Relaxed structures from a DFT study of an adlayer of N(CH3)2 on Ni/Si-terminated NiSi(111)

They can include metastable forms and reference structures, such as a clean host or a free molecule. Learned potentials proposed many of the starting structures, and made any amorphous part.

A slab (C2H6NNi42Si48), relaxed in rev-vdW-DF2 with the first 51 atoms held:
99
Lattice="12.2077 0 0 -3.6401 9.4845 0 0 0 25" pbc="T T F"
Si 10.925 0.632 6
Si 5.643 3.794 6
Si 0.36 6.955 6
Ni 10.224 2.833 6.214
Ni 4.942 5.995 6.214
Ni -0.341 9.156 6.214
Si 5.426 0.475 6.349
Si 0.144 3.637 6.349
Si 7.069 6.798 6.349
Si 1.746 1.488 6.425
Si 8.671 4.65 6.425
Si 3.389 7.811 6.425
Ni 3.874 2.291 6.56
Ni -1.409 5.453 6.56
Ni 5.516 8.614 6.56
Si 8.455 1.331 6.774
Si 3.172 4.492 6.774
Si -2.11 7.654 6.774
Ni 6.365 2.25 7.511
Ni 1.083 5.412 7.511
Ni 8.008 8.573 7.511
Ni -0.119 1.743 7.78
Ni 6.806 4.905 7.78
Ni 1.523 8.066 7.78
Si 9.998 2.662 8.517
Si 4.716 5.824 8.517
Si -0.567 8.985 8.517
Ni 2.372 1.702 8.731
Ni 9.297 4.863 8.731
Ni 4.015 8.025 8.731
Si 6.102 0.357 8.942
Si 4.499 2.505 8.866
Si 0.82 3.518 8.942
Si -0.783 5.667 8.866
Si 7.745 6.68 8.942
Si 6.142 8.828 8.866
Ni 8.229 1.16 9.077
Ni 2.947 4.321 9.077
Ni -2.336 7.483 9.077
Si 0.603 0.2 9.291
Si 7.528 3.361 9.291
Si 2.246 6.522 9.291
Ni 10.721 1.119 10.028
Ni 5.438 4.28 10.028
Ni 0.156 7.441 10.028
Ni 4.236 0.612 10.296
Ni -1.046 3.773 10.296
Ni 5.879 6.934 10.296
Si 2.147 1.531 11.033
Si 9.072 4.692 11.033
Si 3.789 7.854 11.033
Ni 6.725 0.558 11.226
Ni 8.368 6.875 11.22
Ni 1.423 3.726 11.258
Si 8.864 1.352 11.425
Si 3.573 4.5 11.418
Si -1.707 7.672 11.41
Si 5.169 2.366 11.5
Si -0.116 5.54 11.472
Si 6.811 8.688 11.49
Ni 0.378 0.003 11.571
Ni 7.309 3.168 11.577
Ni 2.024 6.329 11.572
Si -0.316 2.218 11.765
Si 6.602 5.383 11.795
Si 1.327 8.55 11.795
Ni 4.479 6.299 12.544
Ni -0.795 9.466 12.539
Ni 9.765 3.143 12.593
Ni -1.999 5.782 12.845
Ni 3.268 2.619 12.865
Ni 4.924 8.937 12.857
Si 6.554 0.308 13.631
Si 8.186 6.603 13.607
Ni 5.714 2.536 13.726
Si 1.221 3.452 13.652
Ni 0.434 5.691 13.691
Ni 7.369 8.841 13.716
Si 0.937 0.043 13.926
Ni -0.506 1.86 13.936
Si 2.566 6.365 13.933
Si 9.494 1.233 14.015
Si 7.846 3.225 13.95
Si 4.202 4.404 14.031
Ni 6.407 5.033 13.989
Si -1.054 7.566 14.001
Ni 1.151 8.198 13.989
Si 4.191 0.916 14.246
Si 5.837 7.237 14.242
Si -1.168 4.13 14.319
N -1.542 4.184 16.011
H 9.618 6.017 15.956
H -0.434 2.432 16.424
C 9.926 5.245 16.674
C -1.063 3.172 16.942
H 9.015 4.847 17.158
H 10.301 2.63 17.408
H -1.659 5.726 17.453
H -0.464 3.639 17.747

A slab (C2H6NNi42Si48), relaxed in rev-vdW-DF2 with the first 51 atoms held:
99
Lattice="12.2077 0 0 -3.6401 9.4845 0 0 0 25" pbc="T T F"
Si 10.925 0.632 6
Si 5.643 3.794 6
Si 0.36 6.955 6
Ni 10.224 2.833 6.214
Ni 4.942 5.995 6.214
Ni -0.341 9.156 6.214
Si 5.426 0.475 6.349
Si 0.144 3.637 6.349
Si 7.069 6.798 6.349
Si 1.746 1.488 6.425
Si 8.671 4.65 6.425
Si 3.389 7.811 6.425
Ni 3.874 2.291 6.56
Ni -1.409 5.453 6.56
Ni 5.516 8.614 6.56
Si 8.455 1.331 6.774
Si 3.172 4.492 6.774
Si -2.11 7.654 6.774
Ni 6.365 2.25 7.511
Ni 1.083 5.412 7.511
Ni 8.008 8.573 7.511
Ni -0.119 1.743 7.78
Ni 6.806 4.905 7.78
Ni 1.523 8.066 7.78
Si 9.998 2.662 8.517
Si 4.716 5.824 8.517
Si -0.567 8.985 8.517
Ni 2.372 1.702 8.731
Ni 9.297 4.863 8.731
Ni 4.015 8.025 8.731
Si 6.102 0.357 8.942
Si 4.499 2.505 8.866
Si 0.82 3.518 8.942
Si -0.783 5.667 8.866
Si 7.745 6.68 8.942
Si 6.142 8.828 8.866
Ni 8.229 1.16 9.077
Ni 2.947 4.321 9.077
Ni -2.336 7.483 9.077
Si 0.603 0.2 9.291
Si 7.528 3.361 9.291
Si 2.246 6.522 9.291
Ni 10.721 1.119 10.028
Ni 5.438 4.28 10.028
Ni 0.156 7.441 10.028
Ni 4.236 0.612 10.296
Ni -1.046 3.773 10.296
Ni 5.879 6.934 10.296
Si 2.147 1.531 11.033
Si 9.072 4.692 11.033
Si 3.789 7.854 11.033
Ni 6.728 0.558 11.227
Ni 8.368 6.875 11.222
Ni 1.422 3.726 11.256
Si 8.87 1.361 11.431
Si 3.574 4.499 11.416
Si -1.706 7.669 11.413
Si 5.168 2.365 11.499
Si -0.117 5.541 11.46
Si 6.812 8.69 11.488
Ni 7.31 3.166 11.573
Ni 2.028 6.33 11.57
Ni -3.259 9.483 11.567
Si -0.326 2.214 11.771
Si 6.607 5.385 11.793
Si 1.327 8.551 11.795
Ni 4.485 6.298 12.537
Ni -0.796 9.462 12.54
Ni 9.757 3.155 12.635
Ni -1.997 5.786 12.846
Ni 3.27 2.617 12.865
Ni 4.926 8.935 12.856
Si 6.554 0.309 13.631
Si 1.225 3.442 13.634
Si 8.192 6.607 13.616
Ni 5.701 2.533 13.729
Ni 0.458 5.698 13.66
Ni 7.371 8.837 13.715
Si 0.939 0.043 13.928
Ni -0.499 1.851 13.942
Si 7.822 3.217 13.93
Si 2.583 6.377 13.93
Si 9.5 1.219 14.017
Si 4.197 4.408 14.033
Ni 6.4 5.035 13.983
Si -1.055 7.558 14.021
Ni 1.152 8.195 13.989
Si 5.837 7.234 14.24
Si 4.186 0.909 14.251
Si -1.113 4.149 14.299
H 8.89 4.922 15.944
N -1.336 4.194 16.018
H 0.651 3.597 16.434
C 9.65 4.624 16.678
C -0.268 3.888 16.962
H 9.231 3.816 17.305
H 9.853 5.493 17.334
H -0.56 3.053 17.625
H -0.044 4.769 17.59

A slab (C2H6NNi42Si48), relaxed in rev-vdW-DF2 with the first 51 atoms held:
99
Lattice="12.2077 0 0 -3.6401 9.4845 0 0 0 25" pbc="T T F"
Si 10.925 0.632 6
Si 5.643 3.794 6
Si 0.36 6.955 6
Ni 10.224 2.833 6.214
Ni 4.942 5.995 6.214
Ni -0.341 9.156 6.214
Si 5.426 0.475 6.349
Si 0.144 3.637 6.349
Si 7.069 6.798 6.349
Si 1.746 1.488 6.425
Si 8.671 4.65 6.425
Si 3.389 7.811 6.425
Ni 3.874 2.291 6.56
Ni -1.409 5.453 6.56
Ni 5.516 8.614 6.56
Si 8.455 1.331 6.774
Si 3.172 4.492 6.774
Si -2.11 7.654 6.774
Ni 6.365 2.25 7.511
Ni 1.083 5.412 7.511
Ni 8.008 8.573 7.511
Ni -0.119 1.743 7.78
Ni 6.806 4.905 7.78
Ni 1.523 8.066 7.78
Si 9.998 2.662 8.517
Si 4.716 5.824 8.517
Si -0.567 8.985 8.517
Ni 2.372 1.702 8.731
Ni 9.297 4.863 8.731
Ni 4.015 8.025 8.731
Si 6.102 0.357 8.942
Si 4.499 2.505 8.866
Si 0.82 3.518 8.942
Si -0.783 5.667 8.866
Si 7.745 6.68 8.942
Si 6.142 8.828 8.866
Ni 8.229 1.16 9.077
Ni 2.947 4.321 9.077
Ni -2.336 7.483 9.077
Si 0.603 0.2 9.291
Si 7.528 3.361 9.291
Si 2.246 6.522 9.291
Ni 10.721 1.119 10.028
Ni 5.438 4.28 10.028
Ni 0.156 7.441 10.028
Ni 4.236 0.612 10.296
Ni -1.046 3.773 10.296
Ni 5.879 6.934 10.296
Si 2.147 1.531 11.033
Si 9.072 4.692 11.033
Si 3.789 7.854 11.033
Ni 1.443 3.713 11.222
Ni 8.371 6.881 11.227
Ni 6.705 0.564 11.256
Si 8.856 1.338 11.416
Si 3.577 4.508 11.413
Si -1.695 7.685 11.431
Si 5.166 2.38 11.46
Si -0.113 5.528 11.488
Si 6.81 8.688 11.499
Ni 0.385 0.004 11.573
Ni 7.31 3.168 11.569
Ni 2.024 6.321 11.567
Si -0.318 2.224 11.793
Si 6.61 5.389 11.795
Si 1.316 8.537 11.772
Ni 9.768 3.137 12.537
Ni 4.486 6.3 12.541
Ni -0.808 9.478 12.636
Ni 3.285 2.625 12.846
Ni -2 5.774 12.856
Ni 4.912 8.94 12.865
Si 6.508 0.281 13.634
Si 1.267 3.446 13.616
Si 8.196 6.632 13.631
Ni 5.742 2.537 13.659
Ni 0.446 5.676 13.715
Ni 7.343 8.856 13.729
Si 0.897 0.055 13.93
Si 7.866 3.217 13.93
Si 2.581 6.367 13.928
Ni 1.143 8.175 13.943
Si 9.48 1.247 14.033
Ni -0.525 1.874 13.983
Si 4.227 4.397 14.021
Ni 6.434 5.034 13.989
Si -1.065 7.543 14.018
Si -1.088 4.074 14.24
Si 4.171 0.989 14.299
Si 5.829 7.232 14.251
H 1.955 1.726 15.949
N 3.951 1.037 16.019
H 5.947 0.469 16.43
C 2.728 1.458 16.681
C 5.028 0.756 16.959
H 2.329 0.654 17.328
H 2.92 2.343 17.318
H 5.245 1.649 17.574
H 1.109 9.412 17.635

A slab (C2H6NNi42Si48), relaxed in rev-vdW-DF2 with the first 51 atoms held:
99
Lattice="12.2077 0 0 -3.6401 9.4845 0 0 0 25" pbc="T T F"
Si 10.925 0.632 6
Si 5.643 3.794 6
Si 0.36 6.955 6
Ni 10.224 2.833 6.214
Ni 4.942 5.995 6.214
Ni -0.341 9.156 6.214
Si 5.426 0.475 6.349
Si 0.144 3.637 6.349
Si 7.069 6.798 6.349
Si 1.746 1.488 6.425
Si 8.671 4.65 6.425
Si 3.389 7.811 6.425
Ni 3.874 2.291 6.56
Ni -1.409 5.453 6.56
Ni 5.516 8.614 6.56
Si 8.455 1.331 6.774
Si 3.172 4.492 6.774
Si -2.11 7.654 6.774
Ni 6.365 2.25 7.511
Ni 1.083 5.412 7.511
Ni 8.008 8.573 7.511
Ni -0.119 1.743 7.78
Ni 6.806 4.905 7.78
Ni 1.523 8.066 7.78
Si 9.998 2.662 8.517
Si 4.716 5.824 8.517
Si -0.567 8.985 8.517
Ni 2.372 1.702 8.731
Ni 9.297 4.863 8.731
Ni 4.015 8.025 8.731
Si 6.102 0.357 8.942
Si 4.499 2.505 8.866
Si 0.82 3.518 8.942
Si -0.783 5.667 8.866
Si 7.745 6.68 8.942
Si 6.142 8.828 8.866
Ni 8.229 1.16 9.077
Ni 2.947 4.321 9.077
Ni -2.336 7.483 9.077
Si 0.603 0.2 9.291
Si 7.528 3.361 9.291
Si 2.246 6.522 9.291
Ni 10.721 1.119 10.028
Ni 5.438 4.28 10.028
Ni 0.156 7.441 10.028
Ni 4.236 0.612 10.296
Ni -1.046 3.773 10.296
Ni 5.879 6.934 10.296
Si 2.147 1.531 11.033
Si 9.072 4.692 11.033
Si 3.789 7.854 11.033
Ni 6.728 0.558 11.227
Ni 8.368 6.875 11.221
Ni 1.422 3.726 11.256
Si 8.871 1.362 11.431
Si 3.574 4.499 11.416
Si -1.706 7.67 11.413
Si 5.168 2.365 11.499
Si -0.117 5.542 11.46
Si 6.812 8.69 11.488
Ni 7.31 3.166 11.574
Ni 2.028 6.33 11.569
Ni -3.259 9.483 11.567
Si -0.326 2.214 11.772
Si 6.607 5.385 11.793
Si 1.327 8.551 11.795
Ni 4.485 6.298 12.538
Ni -0.796 9.462 12.541
Ni 9.757 3.155 12.635
Ni -1.997 5.787 12.845
Ni 3.269 2.618 12.865
Ni 4.925 8.936 12.856
Si 6.554 0.309 13.631
Si 1.225 3.443 13.634
Si 8.193 6.608 13.615
Ni 5.701 2.534 13.729
Ni 0.459 5.699 13.659
Ni 7.371 8.838 13.715
Si 0.939 0.044 13.928
Ni -0.499 1.853 13.943
Si 7.822 3.217 13.931
Si 2.583 6.378 13.93
Si 9.5 1.22 14.018
Si 4.197 4.409 14.033
Ni 6.401 5.036 13.983
Si -1.055 7.559 14.021
Ni 1.151 8.196 13.989
Si 5.837 7.235 14.24
Si 4.186 0.909 14.251
Si -1.112 4.15 14.299
H 8.886 4.916 15.943
N -1.335 4.203 16.018
H 0.654 3.611 16.434
C 9.655 4.643 16.677
C -0.261 3.913 16.961
H 9.246 3.847 17.328
H 9.857 5.528 17.309
H -0.551 3.093 17.642
H -0.032 4.806 17.571

A slab (C2H6NNi42Si48), relaxed in rev-vdW-DF2 with the first 51 atoms held:
99
Lattice="12.2077 0 0 -3.6401 9.4845 0 0 0 25" pbc="T T F"
Si 10.925 0.632 6
Si 5.643 3.794 6
Si 0.36 6.955 6
Ni 10.224 2.833 6.214
Ni 4.942 5.995 6.214
Ni -0.341 9.156 6.214
Si 5.426 0.475 6.349
Si 0.144 3.637 6.349
Si 7.069 6.798 6.349
Si 1.746 1.488 6.425
Si 8.671 4.65 6.425
Si 3.389 7.811 6.425
Ni 3.874 2.291 6.56
Ni -1.409 5.453 6.56
Ni 5.516 8.614 6.56
Si 8.455 1.331 6.774
Si 3.172 4.492 6.774
Si -2.11 7.654 6.774
Ni 6.365 2.25 7.511
Ni 1.083 5.412 7.511
Ni 8.008 8.573 7.511
Ni -0.119 1.743 7.78
Ni 6.806 4.905 7.78
Ni 1.523 8.066 7.78
Si 9.998 2.662 8.517
Si 4.716 5.824 8.517
Si -0.567 8.985 8.517
Ni 2.372 1.702 8.731
Ni 9.297 4.863 8.731
Ni 4.015 8.025 8.731
Si 6.102 0.357 8.942
Si 4.499 2.505 8.866
Si 0.82 3.518 8.942
Si -0.783 5.667 8.866
Si 7.745 6.68 8.942
Si 6.142 8.828 8.866
Ni 8.229 1.16 9.077
Ni 2.947 4.321 9.077
Ni -2.336 7.483 9.077
Si 0.603 0.2 9.291
Si 7.528 3.361 9.291
Si 2.246 6.522 9.291
Ni 10.721 1.119 10.028
Ni 5.438 4.28 10.028
Ni 0.156 7.441 10.028
Ni 4.236 0.612 10.296
Ni -1.046 3.773 10.296
Ni 5.879 6.934 10.296
Si 2.147 1.531 11.033
Si 9.072 4.692 11.033
Si 3.789 7.854 11.033
Ni 6.728 0.558 11.227
Ni 8.368 6.875 11.221
Ni 1.422 3.726 11.256
Si 8.87 1.361 11.43
Si 3.574 4.499 11.416
Si -1.706 7.669 11.413
Si 5.168 2.365 11.499
Si -0.117 5.541 11.461
Si 6.812 8.69 11.489
Ni 7.31 3.166 11.574
Ni 2.028 6.33 11.57
Ni -3.259 9.483 11.568
Si -0.326 2.215 11.77
Si 6.607 5.385 11.792
Si 1.327 8.551 11.795
Ni 4.485 6.298 12.538
Ni -0.796 9.462 12.54
Ni 9.757 3.154 12.632
Ni -1.997 5.786 12.846
Ni 3.27 2.617 12.865
Ni 4.926 8.936 12.856
Si 6.554 0.309 13.631
Si 1.225 3.442 13.635
Si 8.192 6.608 13.613
Ni 5.702 2.533 13.729
Ni 0.457 5.697 13.662
Ni 7.371 8.838 13.715
Si 0.939 0.042 13.928
Ni -0.499 1.851 13.94
Si 7.824 3.217 13.932
Si 2.583 6.377 13.931
Si 9.5 1.221 14.018
Si 4.198 4.408 14.033
Ni 6.401 5.035 13.982
Si -1.055 7.559 14.02
Ni 1.152 8.195 13.989
Si 5.837 7.235 14.241
Si 4.187 0.909 14.25
Si -1.115 4.146 14.299
H 8.912 5 15.935
N -1.343 4.197 16.017
H 0.615 3.517 16.44
C 9.661 4.681 16.672
C -0.294 3.843 16.964
H 9.21 3.894 17.305
H 9.896 5.547 17.32
H -0.624 3.018 17.621
H -0.039 4.711 17.599

A slab (C4H12N2Ni42Si48), relaxed in rev-vdW-DF2 with the first 51 atoms held:
108
Lattice="12.2077 0 0 -3.6401 9.4845 0 0 0 25" pbc="T T F"
Si 10.925 0.632 6
Si 5.643 3.794 6
Si 0.36 6.955 6
Ni 10.224 2.833 6.214
Ni 4.942 5.995 6.214
Ni -0.341 9.156 6.214
Si 5.426 0.475 6.349
Si 0.144 3.637 6.349
Si 7.069 6.798 6.349
Si 1.746 1.488 6.425
Si 8.671 4.65 6.425
Si 3.389 7.811 6.425
Ni 3.874 2.291 6.56
Ni -1.409 5.453 6.56
Ni 5.516 8.614 6.56
Si 8.455 1.331 6.774
Si 3.172 4.492 6.774
Si -2.11 7.654 6.774
Ni 6.365 2.25 7.511
Ni 1.083 5.412 7.511
Ni 8.008 8.573 7.511
Ni -0.119 1.743 7.78
Ni 6.806 4.905 7.78
Ni 1.523 8.066 7.78
Si 9.998 2.662 8.517
Si 4.716 5.824 8.517
Si -0.567 8.985 8.517
Ni 2.372 1.702 8.731
Ni 9.297 4.863 8.731
Ni 4.015 8.025 8.731
Si 6.102 0.357 8.942
Si 4.499 2.505 8.866
Si 0.82 3.518 8.942
Si -0.783 5.667 8.866
Si 7.745 6.68 8.942
Si 6.142 8.828 8.866
Ni 8.229 1.16 9.077
Ni 2.947 4.321 9.077
Ni -2.336 7.483 9.077
Si 0.603 0.2 9.291
Si 7.528 3.361 9.291
Si 2.246 6.522 9.291
Ni 10.721 1.119 10.028
Ni 5.438 4.28 10.028
Ni 0.156 7.441 10.028
Ni 4.236 0.612 10.296
Ni -1.046 3.773 10.296
Ni 5.879 6.934 10.296
Si 2.147 1.531 11.033
Si 9.072 4.692 11.033
Si 3.789 7.854 11.033
Ni 1.444 3.715 11.22
Ni 6.706 0.563 11.252
Ni 8.348 6.891 11.259
Si 8.854 1.343 11.415
Si 3.579 4.518 11.421
Si -1.706 7.669 11.429
Si 5.163 2.38 11.47
Si -0.116 5.527 11.501
Si 6.806 8.704 11.48
Ni 0.385 0.008 11.578
Ni 7.304 3.166 11.571
Ni 2.023 6.328 11.576
Si -0.32 2.224 11.795
Si 6.612 5.381 11.763
Si 1.322 8.538 11.763
Ni 9.769 3.14 12.538
Ni 4.488 6.307 12.589
Ni -0.802 9.464 12.59
Ni 3.282 2.618 12.846
Ni -2.016 5.776 12.864
Ni 4.912 8.944 12.852
Si 6.497 0.27 13.63
Si 1.261 3.454 13.605
Ni 5.726 2.512 13.686
Ni 0.438 5.684 13.726
Si 8.15 6.621 13.653
Ni 7.357 8.855 13.696
Si 7.859 3.193 13.925
Ni 6.433 5.021 13.935
Si 2.57 6.381 13.941
Ni 1.12 8.182 13.933
Si 0.918 0.056 13.952
Si 9.502 1.237 14.006
Ni -0.506 1.874 13.99
Si 4.232 4.388 13.989
Si -1.082 7.553 14.021
Si 4.11 0.966 14.317
Si -1.096 4.077 14.254
Si 5.756 7.292 14.318
H 2.664 2.841 15.949
N 3.726 1.019 16.01
N 5.38 7.332 16.012
H 4.265 9.121 15.953
H 6.535 5.611 16.425
H 1.17 8.737 16.417
C 3.023 2.101 16.676
C 4.612 8.37 16.676
C 4.239 0.03 16.947
C 5.885 6.333 16.943
H 2.146 1.715 17.229
H 3.724 7.942 17.178
H 3.686 2.618 17.398
H 5.055 5.766 17.407
H 5.225 8.884 17.441
H -0.229 9.015 17.486
H 4.902 0.505 17.696
H 6.468 6.814 17.751

A slab (C4H12N2Ni42Si48), relaxed in rev-vdW-DF2 with the first 51 atoms held:
108
Lattice="12.2077 0 0 -3.6401 9.4845 0 0 0 25" pbc="T T F"
Si 10.925 0.632 6
Si 5.643 3.794 6
Si 0.36 6.955 6
Ni 10.224 2.833 6.214
Ni 4.942 5.995 6.214
Ni -0.341 9.156 6.214
Si 5.426 0.475 6.349
Si 0.144 3.637 6.349
Si 7.069 6.798 6.349
Si 1.746 1.488 6.425
Si 8.671 4.65 6.425
Si 3.389 7.811 6.425
Ni 3.874 2.291 6.56
Ni -1.409 5.453 6.56
Ni 5.516 8.614 6.56
Si 8.455 1.331 6.774
Si 3.172 4.492 6.774
Si -2.11 7.654 6.774
Ni 6.365 2.25 7.511
Ni 1.083 5.412 7.511
Ni 8.008 8.573 7.511
Ni -0.119 1.743 7.78
Ni 6.806 4.905 7.78
Ni 1.523 8.066 7.78
Si 9.998 2.662 8.517
Si 4.716 5.824 8.517
Si -0.567 8.985 8.517
Ni 2.372 1.702 8.731
Ni 9.297 4.863 8.731
Ni 4.015 8.025 8.731
Si 6.102 0.357 8.942
Si 4.499 2.505 8.866
Si 0.82 3.518 8.942
Si -0.783 5.667 8.866
Si 7.745 6.68 8.942
Si 6.142 8.828 8.866
Ni 8.229 1.16 9.077
Ni 2.947 4.321 9.077
Ni -2.336 7.483 9.077
Si 0.603 0.2 9.291
Si 7.528 3.361 9.291
Si 2.246 6.522 9.291
Ni 10.721 1.119 10.028
Ni 5.438 4.28 10.028
Ni 0.156 7.441 10.028
Ni 4.236 0.612 10.296
Ni -1.046 3.773 10.296
Ni 5.879 6.934 10.296
Si 2.147 1.531 11.033
Si 9.072 4.692 11.033
Si 3.789 7.854 11.033
Ni 6.726 0.554 11.22
Ni 1.423 3.729 11.259
Ni 8.349 6.886 11.252
Si 8.862 1.356 11.421
Si 3.577 4.507 11.429
Si -1.712 7.665 11.415
Si 5.167 2.365 11.501
Si -0.119 5.543 11.48
Si 6.806 8.703 11.47
Ni 0.379 0.004 11.571
Ni 7.306 3.167 11.577
Ni 2.028 6.331 11.578
Si -0.313 2.22 11.763
Si 6.605 5.377 11.763
Si 1.322 8.547 11.795
Ni -0.796 9.463 12.538
Ni 9.771 3.145 12.588
Ni 4.482 6.301 12.589
Ni 4.925 8.94 12.846
Ni 3.267 2.614 12.864
Ni -2.013 5.782 12.852
Si 6.544 0.291 13.607
Si 8.14 6.592 13.631
Ni 5.721 2.521 13.725
Si 1.226 3.459 13.653
Ni 0.432 5.693 13.696
Ni 7.369 8.834 13.686
Si 0.933 0.031 13.925
Ni -0.493 1.859 13.935
Si 7.853 3.218 13.942
Ni 6.404 5.019 13.933
Si 9.515 1.227 13.988
Si 4.201 4.389 14.018
Si 2.561 6.378 13.952
Si -1.062 7.56 14.005
Ni 1.137 8.197 13.99
Si 4.187 0.914 14.254
Si -1.169 4.13 14.318
Si 5.754 7.288 14.318
N -1.551 4.168 16.012
H 9.56 5.969 15.956
N 5.37 7.339 16.011
H 4.354 9.187 15.957
H -0.418 2.432 16.421
H 6.424 5.553 16.412
C 9.904 5.216 16.677
C 4.671 8.422 16.679
C -1.057 3.162 16.941
C 5.846 6.326 16.941
H 9.015 4.797 17.186
H 3.768 8.047 17.195
H 10.314 2.606 17.407
H -1.681 5.725 17.438
H 5 5.825 17.448
H 5.323 8.906 17.432
H -0.465 3.635 17.748
H 6.493 6.78 17.717

A slab (C4H12N2Ni42Si48), relaxed in rev-vdW-DF2 with the first 51 atoms held:
108
Lattice="12.2077 0 0 -3.6401 9.4845 0 0 0 25" pbc="T T F"
Si 10.925 0.632 6
Si 5.643 3.794 6
Si 0.36 6.955 6
Ni 10.224 2.833 6.214
Ni 4.942 5.995 6.214
Ni -0.341 9.156 6.214
Si 5.426 0.475 6.349
Si 0.144 3.637 6.349
Si 7.069 6.798 6.349
Si 1.746 1.488 6.425
Si 8.671 4.65 6.425
Si 3.389 7.811 6.425
Ni 3.874 2.291 6.56
Ni -1.409 5.453 6.56
Ni 5.516 8.614 6.56
Si 8.455 1.331 6.774
Si 3.172 4.492 6.774
Si -2.11 7.654 6.774
Ni 6.365 2.25 7.511
Ni 1.083 5.412 7.511
Ni 8.008 8.573 7.511
Ni -0.119 1.743 7.78
Ni 6.806 4.905 7.78
Ni 1.523 8.066 7.78
Si 9.998 2.662 8.517
Si 4.716 5.824 8.517
Si -0.567 8.985 8.517
Ni 2.372 1.702 8.731
Ni 9.297 4.863 8.731
Ni 4.015 8.025 8.731
Si 6.102 0.357 8.942
Si 4.499 2.505 8.866
Si 0.82 3.518 8.942
Si -0.783 5.667 8.866
Si 7.745 6.68 8.942
Si 6.142 8.828 8.866
Ni 8.229 1.16 9.077
Ni 2.947 4.321 9.077
Ni -2.336 7.483 9.077
Si 0.603 0.2 9.291
Si 7.528 3.361 9.291
Si 2.246 6.522 9.291
Ni 10.721 1.119 10.028
Ni 5.438 4.28 10.028
Ni 0.156 7.441 10.028
Ni 4.236 0.612 10.296
Ni -1.046 3.773 10.296
Ni 5.879 6.934 10.296
Si 2.147 1.531 11.033
Si 9.072 4.692 11.033
Si 3.789 7.854 11.033
Ni 1.444 3.716 11.221
Ni 6.704 0.562 11.256
Ni 8.352 6.892 11.259
Si 8.853 1.34 11.414
Si 3.581 4.518 11.423
Si -1.698 7.679 11.435
Si 5.163 2.381 11.454
Si -0.114 5.529 11.499
Si 6.805 8.703 11.477
Ni 0.386 0.006 11.573
Ni 7.309 3.167 11.569
Ni 2.027 6.323 11.571
Si -0.314 2.226 11.792
Si 6.612 5.382 11.761
Si 1.309 8.533 11.777
Ni 9.778 3.138 12.531
Ni 4.487 6.302 12.593
Ni -0.81 9.477 12.637
Ni 3.283 2.624 12.84
Ni -2.011 5.772 12.862
Ni 4.914 8.939 12.856
Si 6.5 0.255 13.622
Ni 5.755 2.516 13.647
Si 1.27 3.458 13.616
Ni 0.443 5.68 13.725
Si 8.156 6.617 13.652
Ni 7.344 8.849 13.697
Si 0.892 0.044 13.926
Si 7.879 3.203 13.921
Ni 6.435 5.014 13.931
Si 2.571 6.392 13.942
Si 9.501 1.24 14.005
Ni -0.512 1.876 13.982
Si 4.232 4.377 14.005
Si -1.076 7.537 14.021
Ni 1.124 8.182 13.952
Si 4.164 1 14.299
Si -1.094 4.074 14.252
Si 5.764 7.275 14.321
H 1.895 1.62 15.941
N 3.934 1.074 16.02
N 5.402 7.312 16.019
H 4.418 9.172 15.978
H 5.969 0.696 16.431
H 6.479 5.539 16.416
C 2.688 1.43 16.675
C 4.672 8.372 16.688
C 5.845 6.274 16.936
C 5.033 0.915 16.96
H 3.731 7.99 17.128
H 2.819 2.349 17.279
H 2.349 0.624 17.353
H 4.984 5.728 17.37
H 5.178 1.842 17.547
H 5.279 8.813 17.501
H 4.83 0.088 17.666
H 6.429 6.714 17.767
